Relaxed point defects in Lu5Co6Ni5 (R-3m)

Each is one defect in a periodic cell, named by the atoms that it adds and removes. Nearby atoms may have rearranged, and its site needn't be the most stable one. Unless it was free, the lattice is the bulk crystal's, which may come from another functional.

One Ni vacancy (Co54Lu45Ni44, net moment 68.6 μB), relaxed in r2SCAN:
143
Lattice="-7.4583 -4.306 0 14.9165 0 0 2.4861 1.4353 32.1445" pbc="T T T"
Lu -2.486 -4.305 0.003
Lu 0.001 0 0.003
Lu 9.945 -0.001 0.003
Co -4.962 -2.865 0.055
Co 0.002 -2.882 0.054
Co 4.963 -2.863 0.054
Co -1.245 -2.151 1.936
Co 1.245 -2.15 1.936
Co 6.219 -2.152 1.936
Co 8.697 -2.151 1.936
Co 2.486 -0.004 1.936
Co 12.431 -0.003 1.936
Co -3.686 -2.128 1.951
Co 3.689 -2.129 1.952
Co 7.459 -0.047 1.952
Lu -0.002 -0.001 3.363
Lu 4.975 -0.001 3.35
Lu 9.945 0.002 3.35
Co -2.48 -1.432 3.96
Co 2.48 -1.431 3.96
Co 7.459 -1.443 3.96
Lu -4.965 -2.867 4.463
Lu 0 -2.878 4.471
Lu 4.966 -2.867 4.471
Co -2.484 -2.87 5.977
Co 2.483 -2.874 5.977
Co 7.458 -2.871 5.977
Co -1.239 -0.716 5.977
Co 1.243 -0.717 5.977
Co 3.727 -0.716 5.977
Co 6.21 -0.719 5.977
Co 8.702 -0.721 5.977
Co 11.189 -0.716 5.977
Lu -4.971 -2.87 7.513
Lu -0.001 -2.873 7.531
Lu 4.969 -2.87 7.531
Co 0.005 0.003 7.977
Co 4.964 0.003 7.976
Co 9.943 -0.008 7.976
Lu -2.478 -1.431 8.538
Lu 2.484 -1.444 8.538
Lu 7.449 -1.433 8.538
Ni -6.201 -3.58 10
Ni -3.745 -3.58 9.999
Ni -1.255 -3.585 10.022
Ni 1.244 -3.601 10.022
Ni 3.726 -3.6 10.022
Ni 6.225 -3.585 10.022
Ni 9.943 -1.454 9.999
Ni 0.008 -1.429 10.022
Ni 4.962 -1.429 10.022
Lu -2.476 -1.43 11.543
Lu 2.485 -1.449 11.543
Lu 7.446 -1.429 11.543
Ni -0.001 -2.872 12.036
Ni 4.971 -2.871 12.036
Lu -0.004 -0.002 12.548
Lu 4.974 -0.003 12.548
Lu 9.943 0.003 12.548
Ni -1.25 -2.158 14.04
Ni 6.221 -2.158 14.04
Ni 1.241 -2.146 14.04
Ni 3.729 -2.145 14.04
Ni 7.465 -0.003 14.04
Ni 12.422 -0.003 14.04
Ni -3.751 -2.166 14.061
Ni 8.722 -2.166 14.06
Ni 2.485 0.024 14.06
Lu -0.005 -0.003 15.568
Lu 4.977 -0.003 15.568
Lu 9.944 0.006 15.568
Ni -2.486 -1.435 16.055
Ni 2.486 -1.436 16.054
Ni 7.457 -1.435 16.054
Lu -4.972 -2.871 16.59
Lu 0 -2.871 16.566
Lu 4.972 -2.871 16.566
Ni -2.486 -2.873 18.08
Ni 2.486 -2.866 18.079
Ni 7.458 -2.873 18.079
Ni -1.247 -0.72 18.079
Ni 1.241 -0.717 18.079
Ni 3.731 -0.717 18.08
Ni 6.219 -0.72 18.079
Ni 8.703 -0.717 18.08
Ni 11.186 -0.717 18.08
Lu -4.972 -2.87 19.611
Lu 0.001 -2.87 19.599
Lu 4.973 -2.87 19.599
Ni -0.001 -0.001 20.099
Ni 4.975 -0.001 20.099
Ni 9.945 0.003 20.099
Lu -2.484 -1.434 20.585
Lu 2.487 -1.437 20.585
Lu 7.457 -1.434 20.585
Ni 0 -1.437 22.132
Ni 4.973 -1.438 22.132
Ni 9.945 -1.435 22.13
Ni 1.244 0.718 22.13
Ni 3.729 0.718 22.13
Ni 6.218 0.719 22.132
Ni 8.7 0.72 22.132
Ni 11.19 0.72 22.132
Ni 13.672 0.719 22.132
Lu -2.487 -1.436 23.603
Lu 2.487 -1.433 23.603
Lu 7.461 -1.436 23.603
Co -4.971 -2.87 24.182
Co 0.001 -2.87 24.185
Co 4.973 -2.87 24.185
Lu -0.001 0 24.617
Lu 4.975 0 24.617
Lu 9.945 0.002 24.617
Co -3.728 -2.152 26.177
Co -1.245 -2.154 26.177
Co 6.219 -2.155 26.176
Co 8.702 -2.153 26.176
Co 1.243 -2.149 26.176
Co 3.73 -2.149 26.176
Co 2.487 0 26.176
Co 7.462 -0.001 26.176
Co 12.428 -0.001 26.177
Lu -0.006 -0.003 27.68
Lu 4.979 -0.004 27.68
Lu 9.944 0.008 27.68
Co -2.492 -1.439 28.197
Co 2.486 -1.427 28.196
Co 7.465 -1.439 28.196
Lu -4.971 -2.87 28.79
Lu 0 -2.87 28.802
Lu 4.973 -2.871 28.802
Co -2.487 -2.868 30.217
Co 7.459 -2.868 30.216
Co 2.486 -2.823 30.199
Co -1.284 -0.741 30.2
Co 1.246 -0.718 30.216
Co 3.727 -0.719 30.215
Co 6.257 -0.741 30.199
Co 8.699 -0.719 30.215
Co 11.189 -0.719 30.217
Co -0.008 -0.005 32.097
Co 4.982 -0.008 32.097
Co 9.943 0.012 32.097
